Relaxed structures: R-3m RbDyO2(0001) on P42/mnm GeO2(100)

8 cells of RbDyO2(0001) on 6 of GeO2(100), with [1-100] along [001]; the film is strained by −4.2% and −4.8% in the plane and +2.2% along its normal. The learned potential PET-MAD placed the film on the substrate, for up to three pairs of terminations. DFT then relaxed up to 6 Å on each side of the interface, with the rest of the substrate held and the rest of the film rigid, and the same atoms of each slab alone.

The interface (24 Dy, 48 Ge, 144 O and 24 Rb atoms), relaxed in r2SCAN+rVV10:
240
Lattice="5.7505 0 0 0 13.1987 0 0 0 53.76" pbc="T T F"
O 2.874 1.603 7.135
O 5.75 1.603 7.135
O 2.874 6.002 7.135
O 5.75 6.002 7.135
O 2.874 10.402 7.135
O 5.75 10.402 7.135
Ge 1.437 2.125 8.107
Ge 4.312 2.125 8.107
Ge 1.437 6.524 8.107
Ge 4.312 6.524 8.107
Ge 1.437 10.924 8.107
Ge 4.312 10.924 8.107
O 0 3.203 8.877
O 2.875 3.203 8.877
O 0 7.603 8.877
O 2.875 7.603 8.877
O 0 12.002 8.877
O 2.875 12.002 8.877
O 1.438 0.923 9.492
O 4.313 0.923 9.492
O 1.438 5.323 9.492
O 4.313 5.323 9.492
O 1.438 9.722 9.492
O 4.313 9.722 9.492
Ge 0 0.002 10.305
Ge 2.875 0.002 10.305
Ge 0 4.402 10.305
Ge 2.875 4.402 10.305
Ge 0 8.802 10.305
Ge 2.875 8.802 10.305
O 1.438 3.545 11.15
O 4.313 3.545 11.15
O 1.438 7.944 11.15
O 4.313 7.944 11.15
O 1.438 12.344 11.15
O 4.313 12.344 11.15
O 0 1.345 11.657
O 2.875 1.345 11.657
O 0 5.744 11.657
O 2.875 5.744 11.657
O 0 10.144 11.657
O 2.875 10.144 11.657
Ge 1.438 2.2 12.508
Ge 4.313 2.2 12.508
Ge 1.438 6.599 12.508
Ge 4.313 6.599 12.508
Ge 1.438 10.999 12.508
Ge 4.313 10.999 12.508
O 0 3.055 13.364
O 2.875 3.055 13.364
O 0 7.455 13.364
O 2.875 7.455 13.364
O 0 11.855 13.364
O 2.875 11.855 13.364
O 1.438 0.856 13.852
O 4.313 0.856 13.852
O 1.438 5.255 13.852
O 4.313 5.255 13.852
O 1.438 9.655 13.852
O 4.313 9.655 13.852
Ge 0 0 14.708
Ge 2.875 0 14.708
Ge 0 4.4 14.708
Ge 2.875 4.4 14.708
Ge 0 8.799 14.708
Ge 2.875 8.799 14.708
O 1.438 3.544 15.564
O 4.313 3.544 15.564
O 1.438 7.943 15.564
O 4.313 7.943 15.564
O 1.438 12.343 15.564
O 4.313 12.343 15.564
O 0 1.344 16.052
O 2.875 1.344 16.052
O 0 5.744 16.052
O 2.875 5.744 16.052
O 0 10.143 16.052
O 2.875 10.143 16.052
Ge 1.438 2.2 16.908
Ge 4.313 2.2 16.908
Ge 1.438 6.599 16.908
Ge 4.313 6.599 16.908
Ge 1.438 10.999 16.908
Ge 4.313 10.999 16.908
O 0 3.055 17.763
O 2.875 3.055 17.763
O 0 7.455 17.763
O 2.875 7.455 17.763
O 0 11.855 17.763
O 2.875 11.855 17.763
O 1.438 0.856 18.252
O 4.313 0.856 18.252
O 1.438 5.255 18.252
O 4.313 5.255 18.252
O 1.438 9.655 18.252
O 4.313 9.655 18.252
Ge 0 0 19.108
Ge 2.875 0 19.108
Ge 0 4.4 19.108
Ge 2.875 4.4 19.108
Ge 0 8.799 19.108
Ge 2.875 8.799 19.108
O 1.439 3.545 19.971
O 4.313 3.543 19.968
O 1.439 7.944 19.97
O 4.313 7.945 19.971
O 1.438 12.345 19.972
O 4.313 12.345 19.972
O 0 1.334 20.478
O 2.875 1.34 20.476
O 0.002 5.737 20.48
O 2.877 5.738 20.482
O 2.873 10.139 20.479
O 5.748 10.138 20.479
Ge 1.439 2.199 21.309
Ge 4.311 2.199 21.31
Ge 1.441 6.601 21.313
Ge 4.313 6.602 21.313
Ge 1.438 11.003 21.311
Ge 4.309 11.003 21.311
O 0.001 3.108 22.145
O 2.875 3.108 22.157
O 0.003 7.511 22.151
O 2.877 7.511 22.165
O 2.874 11.914 22.166
O 5.749 11.912 22.151
O 1.436 0.996 22.756
O 4.309 0.995 22.757
O 1.44 5.392 22.753
O 4.311 5.394 22.754
O 1.44 9.797 22.75
O 4.312 9.796 22.75
Ge 0.001 4.332 23.488
Ge 2.877 4.317 23.527
Ge 0.002 8.742 23.49
Ge 2.878 8.728 23.529
Ge 2.874 13.125 23.537
Ge 5.749 13.139 23.495
O 1.426 3.803 24.522
O 4.329 3.807 24.525
O 1.427 8.226 24.527
O 4.329 8.226 24.53
O 1.42 12.624 24.542
O 4.328 12.624 24.543
Rb 0.028 1.141 27.101
Rb 0.035 7.712 27.131
Rb 0.05 11.036 27.067
Rb 0.04 4.425 27.153
O 1.06 12.679 29.042
O 4.063 1.132 29.147
O 1.058 2.778 29.067
O 1.059 6.073 29.082
O 1.061 9.374 29.055
O 4.065 11.024 29.137
O 4.058 4.427 29.172
O 4.058 7.72 29.167
Dy 2.099 1.125 30.166
Dy 2.097 4.425 30.188
Dy 2.097 7.728 30.18
Dy 2.1 11.027 30.156
Dy 4.962 2.773 30.343
Dy 4.963 9.379 30.326
Dy 4.964 12.674 30.319
Dy 4.961 6.077 30.351
O 3.016 12.673 31.445
O 0.214 1.12 31.511
O 3.012 2.769 31.461
O 0.209 4.423 31.526
O 3.01 6.077 31.469
O 0.21 7.733 31.52
O 3.014 9.384 31.452
O 0.215 11.029 31.504
Rb 4.017 1.127 33.577
Rb 1.141 2.776 33.577
Rb 4.017 4.426 33.577
Rb 1.141 6.076 33.577
Rb 4.017 7.726 33.577
Rb 1.141 9.376 33.577
Rb 4.017 11.025 33.577
Rb 1.141 12.675 33.577
O 2.098 1.128 35.687
O 4.973 2.777 35.687
O 2.098 4.427 35.687
O 4.973 6.077 35.687
O 2.098 7.727 35.687
O 4.973 9.377 35.687
O 2.098 11.027 35.687
O 4.973 12.676 35.687
Dy 0.183 1.127 36.886
Dy 3.058 2.777 36.886
Dy 0.183 4.427 36.886
Dy 3.058 6.077 36.886
Dy 0.183 7.726 36.886
Dy 3.058 9.376 36.886
Dy 0.183 11.026 36.886
Dy 3.058 12.676 36.886
O 4.018 1.127 38.086
O 1.143 2.777 38.086
O 4.018 4.427 38.086
O 1.143 6.077 38.086
O 4.018 7.727 38.086
O 1.143 9.376 38.086
O 4.018 11.026 38.086
O 1.143 12.676 38.086
Rb 2.1 1.127 40.195
Rb 4.975 2.776 40.195
Rb 2.1 4.426 40.195
Rb 4.975 6.076 40.195
Rb 2.1 7.726 40.195
Rb 4.975 9.376 40.195
Rb 2.1 11.025 40.195
Rb 4.975 12.675 40.195
O 0.153 1.127 42.258
O 3.095 2.776 42.305
O 0.153 4.426 42.258
O 3.095 6.076 42.305
O 0.153 7.726 42.258
O 3.095 9.375 42.305
O 0.153 11.026 42.258
O 3.095 12.675 42.305
Dy 1.155 2.775 43.433
Dy 1.155 6.075 43.433
Dy 1.155 9.375 43.433
Dy 1.155 12.674 43.433
Dy 4.013 1.126 43.577
Dy 4.013 4.426 43.577
Dy 4.013 7.725 43.577
Dy 4.013 11.025 43.577
O 2.058 1.127 44.63
O 2.058 4.426 44.63
O 2.058 7.726 44.63
O 2.058 11.026 44.63
O 5.045 2.776 44.718
O 5.045 6.076 44.718
O 5.045 9.376 44.718
O 5.045 12.675 44.718
Rb 0.312 1.126 46.585
Rb 0.312 4.426 46.585
Rb 0.312 7.725 46.585
Rb 0.312 11.025 46.585

The strained slab of R-3m RbDyO2(0001) alone (24 Dy, 48 O and 24 Rb atoms), relaxed in r2SCAN+rVV10:
96
Lattice="5.7505 0 0 0 13.1987 0 0 0 33.6" pbc="T T F"
Rb 0.037 1.12 7.158
Rb 0.037 4.419 7.158
Rb 0.037 7.719 7.158
Rb 0.037 11.019 7.158
O 1.064 2.772 8.939
O 1.064 6.072 8.939
O 1.064 9.371 8.939
O 1.064 12.671 8.939
O 4.069 1.123 9.047
O 4.069 4.422 9.047
O 4.069 7.722 9.047
O 4.069 11.021 9.047
Dy 2.111 1.122 10.098
Dy 2.111 4.422 10.098
Dy 2.111 7.722 10.098
Dy 2.111 11.021 10.098
Dy 4.967 2.772 10.267
Dy 4.967 6.072 10.267
Dy 4.967 9.371 10.267
Dy 4.967 12.671 10.267
O 0.224 1.122 11.414
O 3.018 2.772 11.356
O 0.224 4.422 11.414
O 3.018 6.072 11.356
O 0.225 7.722 11.414
O 3.018 9.371 11.356
O 0.224 11.021 11.414
O 3.018 12.671 11.356
Rb 4.023 1.121 13.491
Rb 1.148 2.77 13.491
Rb 4.023 4.42 13.491
Rb 1.148 6.07 13.491
Rb 4.023 7.72 13.491
Rb 1.148 9.37 13.491
Rb 4.023 11.02 13.491
Rb 1.148 12.669 13.491
O 2.104 1.122 15.601
O 4.979 2.772 15.601
O 2.104 4.421 15.601
O 4.979 6.071 15.601
O 2.104 7.721 15.601
O 4.979 9.371 15.601
O 2.104 11.021 15.601
O 4.979 12.671 15.601
Dy 0.189 1.121 16.8
Dy 3.065 2.771 16.8
Dy 0.189 4.421 16.8
Dy 3.065 6.071 16.8
Dy 0.189 7.72 16.8
Dy 3.065 9.37 16.8
Dy 0.189 11.02 16.8
Dy 3.065 12.67 16.8
O 4.025 1.121 18.001
O 1.149 2.771 18.001
O 4.025 4.421 18.001
O 1.149 6.071 18.001
O 4.025 7.721 18.001
O 1.149 9.37 18.001
O 4.025 11.02 18.001
O 1.149 12.67 18.001
Rb 2.106 1.121 20.109
Rb 4.981 2.77 20.109
Rb 2.106 4.42 20.109
Rb 4.981 6.07 20.109
Rb 2.106 7.72 20.109
Rb 4.981 9.37 20.109
Rb 2.106 11.02 20.109
Rb 4.981 12.669 20.109
O 0.16 1.121 22.172
O 3.101 2.77 22.219
O 0.16 4.42 22.172
O 3.101 6.07 22.219
O 0.16 7.72 22.172
O 3.101 9.37 22.219
O 0.16 11.02 22.172
O 3.101 12.669 22.219
Dy 1.161 2.77 23.347
Dy 1.161 6.069 23.347
Dy 1.161 9.369 23.347
Dy 1.161 12.669 23.347
Dy 4.019 1.12 23.491
Dy 4.019 4.42 23.491
Dy 4.019 7.72 23.491
Dy 4.019 11.019 23.491
O 2.064 1.121 24.544
O 2.064 4.42 24.544
O 2.064 7.72 24.544
O 2.064 11.02 24.544
O 5.051 2.77 24.633
O 5.051 6.07 24.633
O 5.051 9.37 24.633
O 5.051 12.669 24.633
Rb 0.318 1.12 26.5
Rb 0.318 4.42 26.5
Rb 0.318 7.72 26.5
Rb 0.318 11.019 26.5
